Relaxed surfaces of Sc2V3C4 (I4/m)

Miller indices refer to the conventional cell with roughly a = 9.8 Å, c = 8.4 Å. A slab's termination, or an adsorbate's site, needn't be the most stable one. Unless it was free, the lattice is the bulk crystal's, which may come from another functional.

A (001) slab (48 C, 24 Sc and 36 V atoms), relaxed in r2SCAN with the first 36 atoms held:
108
Lattice="9.8321 0 0 0 9.8321 0 0 0 25.6718" pbc="T T F"
Sc 4.916 0 11.672
C 2.812 0.945 11.672
V 7.611 1.062 11.672
C 5.968 1.934 11.672
V 1.062 2.221 11.672
C 8.887 2.812 11.672
Sc 3.962 2.876 11.672
C 1.934 3.864 11.672
Sc 6.956 3.962 11.672
Sc 0 4.916 11.672
Sc 2.876 5.87 11.672
C 7.898 5.968 11.672
C 0.945 7.02 11.672
Sc 5.87 6.956 11.672
V 8.77 7.611 11.672
C 3.864 7.898 11.672
V 2.221 8.77 11.672
C 7.02 8.887 11.672
Sc 0 0 13.568
V 2.705 1.02 13.692
C 7.805 0.988 13.7
C 0.988 2.027 13.7
V 8.812 2.705 13.692
V 1.02 7.127 13.692
C 8.844 7.805 13.7
C 2.027 8.844 13.7
V 7.127 8.812 13.692
V 5.936 2.211 13.876
C 3.928 2.889 13.867
V 2.211 3.896 13.876
C 6.943 3.928 13.867
C 2.889 5.904 13.867
V 7.621 5.936 13.876
C 5.904 6.943 13.867
V 3.896 7.621 13.876
Sc 4.916 4.916 13.999
Sc 7.746 1.006 7.376
C 3.005 1.079 7.432
Sc 1.006 2.086 7.376
C 5.82 2.229 7.449
C 8.753 3.005 7.432
C 2.229 4.013 7.449
C 7.603 5.82 7.449
C 1.079 6.827 7.432
C 4.013 7.603 7.449
Sc 8.826 7.746 7.376
Sc 2.086 8.826 7.376
C 6.827 8.753 7.432
Sc 4.916 0 7.591
V 3.869 2.721 7.621
V 7.111 3.869 7.621
Sc 0 4.916 7.591
V 2.721 5.963 7.621
V 5.963 7.111 7.621
Sc 4.916 4.916 9.4
C 3.92 2.852 9.51
C 6.98 3.92 9.51
C 2.852 5.912 9.51
C 5.912 6.98 9.51
V 2.701 1.013 9.645
C 7.788 0.981 9.594
C 0.981 2.044 9.594
V 5.972 2.157 9.55
V 8.819 2.701 9.645
V 2.157 3.86 9.55
V 7.675 5.972 9.55
V 1.013 7.131 9.645
V 3.86 7.675 9.55
C 8.851 7.788 9.594
V 7.131 8.819 9.645
C 2.044 8.851 9.594
Sc 0 0 9.678
Sc 4.916 0 15.845
Sc 0 4.916 15.845
Sc 7.798 0.937 15.878
C 2.948 1.06 15.926
Sc 0.937 2.034 15.878
C 5.858 2.118 15.893
V 3.887 2.771 15.892
C 8.772 2.948 15.926
V 7.062 3.887 15.892
C 2.118 3.974 15.893
V 2.771 5.945 15.892
C 7.714 5.858 15.893
C 1.06 6.884 15.926
V 5.945 7.062 15.892
C 3.974 7.714 15.893
Sc 8.895 7.798 15.878
C 6.884 8.772 15.926
Sc 2.034 8.895 15.878
V 5.956 2.229 17.803
V 2.229 3.876 17.803
V 7.603 5.956 17.803
V 3.876 7.603 17.803
V 2.752 1.113 17.875
V 8.719 2.752 17.875
V 1.113 7.08 17.875
V 7.08 8.719 17.875
C 3.936 2.838 18.018
C 6.994 3.936 18.018
C 2.838 5.897 18.018
C 5.897 6.994 18.018
C 7.73 1.031 18.131
C 1.031 2.102 18.131
Sc 4.916 4.916 18.117
C 8.801 7.73 18.131
C 2.102 8.801 18.131
Sc 0 0 18.328

A (120) slab (80 C, 40 Sc and 60 V atoms), relaxed in r2SCAN:
180
Lattice="8.4448 0 0 0 21.9852 0 0 0 24.2194" pbc="T T F"
Sc 4.222 2.245 7.415
C 4.222 0.037 7.561
Sc 0 6.457 7.552
Sc 2.35 8.829 7.61
Sc 6.094 8.829 7.61
Sc 0 11.126 7.644
Sc 0 19.752 7.6
Sc 4.222 19.833 7.572
C 0 0.105 7.718
C 2.015 2.234 7.727
C 6.43 2.234 7.727
V 0 2.28 7.741
C 4.222 4.419 7.738
C 2.247 11.112 7.721
C 6.198 11.112 7.721
C 4.222 13.176 7.703
C 0 13.308 7.698
Sc 4.222 15.353 7.696
C 0 17.452 7.651
C 4.222 17.601 7.7
C 0 4.293 7.824
V 4.222 6.251 7.837
C 2.234 6.503 7.764
C 6.211 6.503 7.764
V 2.062 13.273 7.848
V 6.382 13.273 7.848
C 2.026 15.352 7.81
C 6.419 15.352 7.81
V 2.021 0.292 7.923
V 6.424 0.292 7.923
V 4.222 11.334 7.899
V 2.032 17.286 7.885
V 6.413 17.286 7.885
V 2.03 4.309 8.044
V 6.415 4.309 8.044
V 0 15.327 8.021
V 4.222 17.647 9.622
V 2.163 6.679 9.701
V 6.281 6.679 9.701
C 0 6.537 9.846
C 4.222 6.642 9.823
V 2.163 10.769 9.821
V 6.281 10.769 9.821
C 4.222 10.953 9.831
C 0 19.864 9.816
V 0 21.725 9.831
Sc 4.222 21.95 9.803
Sc 0 8.729 9.889
C 2.202 8.78 9.864
C 6.243 8.78 9.864
C 0 10.969 9.901
C 0 15.387 9.911
Sc 0 17.644 9.925
C 2.195 17.606 9.853
C 6.25 17.606 9.853
C 4.222 19.705 9.927
C 2.02 21.962 9.873
C 6.424 21.962 9.873
Sc 1.91 2.225 9.984
Sc 6.534 2.225 9.984
Sc 4.222 4.403 10.027
C 2.024 4.457 10.002
C 6.421 4.457 10.002
V 0 4.655 9.985
Sc 0 13.191 9.962
Sc 4.222 13.249 9.953
V 2.209 15.582 10.036
V 6.236 15.582 10.036
V 4.222 8.742 10.116
C 4.222 15.512 10.053
V 2.208 19.71 10.084
V 6.237 19.71 10.084
V 0 11.008 11.786
V 2.017 0.076 11.857
V 6.428 0.076 11.857
C 0 0.106 11.962
C 4.222 8.795 11.982
C 2.023 11.014 11.989
C 6.421 11.014 11.989
Sc 4.222 11.052 12.028
V 2.021 4.18 12.093
V 6.424 4.18 12.093
C 0 4.313 12.075
Sc 0 6.596 12.11
Sc 4.222 6.596 12.11
C 0 8.878 12.145
V 2.021 9.011 12.126
V 6.424 9.011 12.126
V 4.222 15.126 12.129
Sc 0 15.334 12.101
C 2.198 15.331 12.14
C 6.246 15.331 12.14
Sc 2.345 17.588 12.11
Sc 6.1 17.588 12.11
Sc 0 19.842 12.118
C 2.198 19.845 12.079
C 6.246 19.845 12.079
V 4.222 20.05 12.09
C 4.222 21.913 12.055
Sc 4.222 2.139 12.191
C 2.023 2.177 12.23
C 6.421 2.177 12.23
C 4.222 4.396 12.237
C 4.222 13.263 12.164
C 0 13.085 12.257
V 0 2.183 12.434
V 2.017 13.115 12.362
V 6.428 13.115 12.362
V 4.222 4.449 14.104
V 2.208 15.466 14.135
V 6.237 15.466 14.135
V 0 8.536 14.235
C 2.024 8.734 14.217
C 6.421 8.734 14.217
Sc 4.222 8.788 14.192
Sc 1.91 10.966 14.235
Sc 6.534 10.966 14.235
V 2.209 19.594 14.183
V 6.236 19.594 14.183
C 4.222 19.665 14.166
Sc 0 0 14.258
C 0 2.222 14.318
Sc 0 4.463 14.331
C 2.02 13.214 14.346
C 6.424 13.214 14.346
C 4.222 15.472 14.292
Sc 0 17.532 14.294
C 0 19.789 14.309
Sc 4.222 21.928 14.266
C 4.222 2.238 14.389
V 2.163 2.422 14.398
V 6.281 2.422 14.398
C 2.202 4.411 14.356
C 6.243 4.411 14.356
C 4.222 6.549 14.397
C 0 6.654 14.373
Sc 4.222 13.226 14.417
V 0 13.451 14.388
C 0 15.312 14.404
C 2.195 17.571 14.366
C 6.25 17.571 14.366
V 2.163 6.512 14.519
V 6.281 6.512 14.519
V 4.222 17.53 14.597
V 2.03 8.882 16.175
V 6.415 8.882 16.175
V 0 19.849 16.198
V 4.222 1.857 16.32
V 2.021 12.899 16.297
V 6.424 12.899 16.297
V 2.032 17.89 16.335
V 6.413 17.89 16.335
V 4.222 6.94 16.382
C 0 8.898 16.396
C 2.026 19.824 16.409
C 6.419 19.824 16.409
V 2.062 21.903 16.372
V 6.382 21.903 16.372
C 4.222 0.015 16.517
C 2.247 2.079 16.499
C 6.198 2.079 16.499
C 2.234 6.688 16.455
C 6.211 6.688 16.455
C 4.222 8.772 16.482
V 0 10.911 16.478
C 2.015 10.957 16.492
C 6.43 10.957 16.492
C 0 13.086 16.501
C 4.222 17.575 16.519
Sc 4.222 19.823 16.524
C 0 21.868 16.521
Sc 0 2.065 16.575
Sc 2.35 4.362 16.61
Sc 6.094 4.362 16.61
Sc 4.222 15.343 16.648
Sc 0 15.424 16.619
C 0 17.724 16.568
Sc 0 6.734 16.668
C 4.222 13.154 16.659
Sc 4.222 10.947 16.804

A (130) slab (64 C, 32 Sc and 48 V atoms), relaxed in r2SCAN with the first 53 atoms held:
144
Lattice="8.4448 0 0 -4.2224 15.5459 0 0 0 27.0766" pbc="T T F"
V 0 2.804 11.226
C 0 4.895 11.3
C 2.028 2.813 11.433
Sc 4.222 2.849 11.431
C 6.417 2.813 11.433
V 2.019 4.932 11.425
V 6.426 4.932 11.425
C 4.222 0.613 11.727
V 2.019 0.865 11.845
V 6.426 0.865 11.845
C 0 0.741 11.882
Sc 0 13.991 12.114
Sc 4.222 13.991 12.114
C 4.222 11.696 12.345
V -2.203 11.571 12.382
V 2.203 11.571 12.382
C 0 11.823 12.5
V 2.203 7.504 12.803
V 6.242 7.504 12.803
C -2.195 9.624 12.794
Sc 0 9.588 12.796
C 2.195 9.624 12.794
C 4.222 7.542 12.928
V 4.222 9.633 13.002
C 0 7.386 13.055
C 2.028 5.344 13.372
Sc 4.222 5.346 13.408
C 6.417 5.344 13.372
V 0 5.552 13.363
Sc 1.895 3.109 13.668
Sc 6.549 3.109 13.668
Sc 4.222 0.872 13.928
V 0 0.667 13.974
C 2.028 0.874 13.965
C 6.417 0.874 13.965
V 0 12.131 14.335
C 4.222 14.378 14.282
C 0 14.223 14.409
C -2.028 12.14 14.542
C 2.028 12.14 14.542
Sc 4.222 12.177 14.54
V -2.019 14.26 14.534
V 2.019 14.26 14.534
C 4.222 9.941 14.836
C 0 10.068 14.992
V -2.019 10.193 14.954
V 2.019 10.193 14.954
Sc 0 7.773 15.223
Sc 4.222 7.773 15.223
V 2.019 5.353 15.491
V 6.426 5.353 15.491
C 0 5.478 15.454
C 4.222 5.605 15.609
Sc -1.853 15.475 7.493
Sc 1.853 15.475 7.493
Sc 4.222 13.224 7.626
C -1.995 13.314 7.83
C 1.995 13.314 7.83
V 0 13.076 7.957
Sc 0 9.026 8.075
C 0 11.234 8.064
C 4.222 11.115 8.169
C -2.209 9.052 8.369
C 2.209 9.052 8.369
V 4.222 9.11 8.378
V -2.188 11.173 8.383
V 2.188 11.173 8.383
C 0 6.863 8.558
C 4.222 6.953 8.698
Sc 4.222 4.638 8.894
Sc 0 4.707 8.896
V 2.198 7.159 8.864
V 6.247 7.159 8.864
C 4.222 2.369 9.165
C 0 2.531 9.302
V 2.152 2.284 9.506
V 6.293 2.284 9.506
Sc 0 0.295 9.602
C 2.197 0.303 9.657
C 6.248 0.303 9.657
V -2.064 13.726 9.769
V 2.064 13.726 9.769
V 4.222 0.318 9.894
C 4.222 13.63 9.89
C 0 13.706 9.868
Sc 0 11.516 10.332
C -2.198 11.572 10.297
C 2.198 11.572 10.297
V 4.222 11.776 10.251
Sc -2.301 9.352 10.591
Sc 2.301 9.352 10.591
Sc 0 7.094 10.801
C 2.2 7.114 10.849
C 6.245 7.114 10.849
V 4.222 6.879 10.852
C 4.222 5.036 11.104
Sc 4.222 3.346 15.849
V 2.014 1.286 15.937
V 6.431 1.286 15.937
C 2.026 3.398 15.906
C 6.419 3.398 15.906
C 0 1.322 16.092
V 0 3.384 16.136
C 4.222 1.177 16.224
C -2.023 14.655 16.483
C 2.023 14.655 16.483
Sc 4.222 14.678 16.539
V 0 14.883 16.484
Sc -1.932 12.426 16.74
Sc 1.932 12.426 16.74
C -2.024 10.194 17.046
C 2.024 10.194 17.046
Sc 4.222 10.228 17.014
V 0 9.981 17.084
V 4.222 5.865 17.461
C 0 8.125 17.528
C 4.222 8.02 17.587
Sc 0 5.916 17.696
C 2.199 5.889 17.664
C 6.246 5.889 17.664
V 2.191 7.999 17.722
V 6.253 7.999 17.722
V 2.177 3.974 17.828
V 6.268 3.974 17.828
C 0 3.703 18.046
C 4.222 3.856 18.077
Sc 4.222 1.596 18.422
Sc 0 1.528 18.474
V -2.026 14.639 18.465
V 2.026 14.639 18.465
C 0 14.839 18.632
C 4.222 14.928 18.776
V -2.015 10.654 18.946
V 2.015 10.654 18.946
V 0 12.71 18.944
C -2.013 12.752 18.966
C 2.013 12.752 18.966
C 0 10.694 19.152
C 4.222 10.593 19.275
Sc 4.222 12.78 19.27
C -2.23 8.611 19.508
C 2.23 8.611 19.508
V 4.222 8.806 19.472
Sc 0 8.62 19.717

A (100) slab (48 C, 24 Sc and 36 V atoms), relaxed in r2SCAN with the first 36 atoms held:
108
Lattice="8.4448 0 0 0 9.8321 0 0 0 28.7027" pbc="T T F"
Sc 0 0 12.366
Sc 4.222 0 12.366
Sc 1.895 4.916 12.366
Sc 6.549 4.916 12.366
Sc 4.222 2.876 13.32
C 0 7.728 13.311
V 0 2.695 13.428
C 2.028 2.889 13.354
C 6.417 2.889 13.354
V 2.019 7.621 13.386
V 6.426 7.621 13.386
C 4.222 7.898 13.418
C 0 1.052 14.3
C 2.028 5.904 14.393
Sc 4.222 5.87 14.406
C 6.417 5.904 14.393
C 4.222 0.945 14.47
V 2.203 1.02 14.577
V 6.242 1.02 14.577
V 0 5.978 14.587
V 2.019 3.896 15.071
V 6.426 3.896 15.071
V 4.222 8.77 15.061
C 0 3.971 15.178
Sc 0 8.878 15.242
C 4.222 3.864 15.348
C 2.195 8.844 15.255
C 6.25 8.844 15.255
V 4.222 2.221 16.22
C 0 6.85 16.23
Sc 0 2.04 16.328
C 2.195 2.027 16.294
C 6.25 2.027 16.294
C 4.222 7.02 16.337
V 2.203 7.127 16.262
V 6.242 7.127 16.262
Sc 0 4.783 7.437
Sc 2.397 0.011 7.509
Sc 6.047 0.011 7.509
Sc 4.222 4.733 7.481
Sc 0 7.803 8.349
C 4.222 2.797 8.385
C 0 2.988 8.445
C 2.23 7.911 8.474
C 6.215 7.911 8.474
V 2.147 2.841 8.711
V 6.298 2.841 8.711
V 4.222 7.784 8.718
C 4.222 5.971 9.314
Sc 0 0.981 9.43
C 0 5.872 9.416
C 2.191 1.003 9.47
C 6.253 1.003 9.47
V 2.05 5.997 9.608
V 6.395 5.997 9.608
V 4.222 1.096 9.69
V 0 3.908 10.196
V 2.154 8.857 10.243
V 6.291 8.857 10.243
C 2.031 3.912 10.349
C 6.414 3.912 10.349
C 4.222 8.878 10.341
Sc 4.222 4.011 10.399
C 0 8.794 10.371
C 4.222 1.945 11.338
V 0 7.126 11.267
C 0 2.094 11.44
V 2.008 2.175 11.385
V 6.437 2.175 11.385
C 2.021 6.944 11.372
Sc 4.222 6.936 11.435
C 6.424 6.944 11.372
Sc 2.338 0.018 17.3
Sc 6.107 0.018 17.3
Sc 0 4.917 17.284
Sc 4.222 4.926 17.31
C 4.222 2.824 18.216
Sc 0 7.798 18.191
C 2.203 7.806 18.244
C 6.242 7.806 18.244
V 2.208 2.724 18.268
V 6.237 2.724 18.268
C 0 2.976 18.312
V 4.222 7.606 18.348
C 4.222 5.98 19.343
Sc 0 0.935 19.359
C 2.198 1.004 19.366
C 6.247 1.004 19.366
C 0 5.903 19.421
V 2.045 5.921 19.546
V 6.4 5.921 19.546
V 4.222 1.03 19.65
V 2.196 8.772 19.934
V 6.249 8.772 19.934
V 0 3.859 19.967
C 4.222 8.866 20.083
C 2.029 3.954 20.166
Sc 4.222 3.956 20.189
C 6.416 3.954 20.166
C 0 8.77 20.211
V 2.032 2.255 20.943
V 6.413 2.255 20.943
V 0 7.171 20.984
C 1.998 7.039 21.072
C 6.447 7.039 21.072
C 4.222 2.014 21.226
C 0 2.254 21.155
Sc 4.222 7.106 21.287
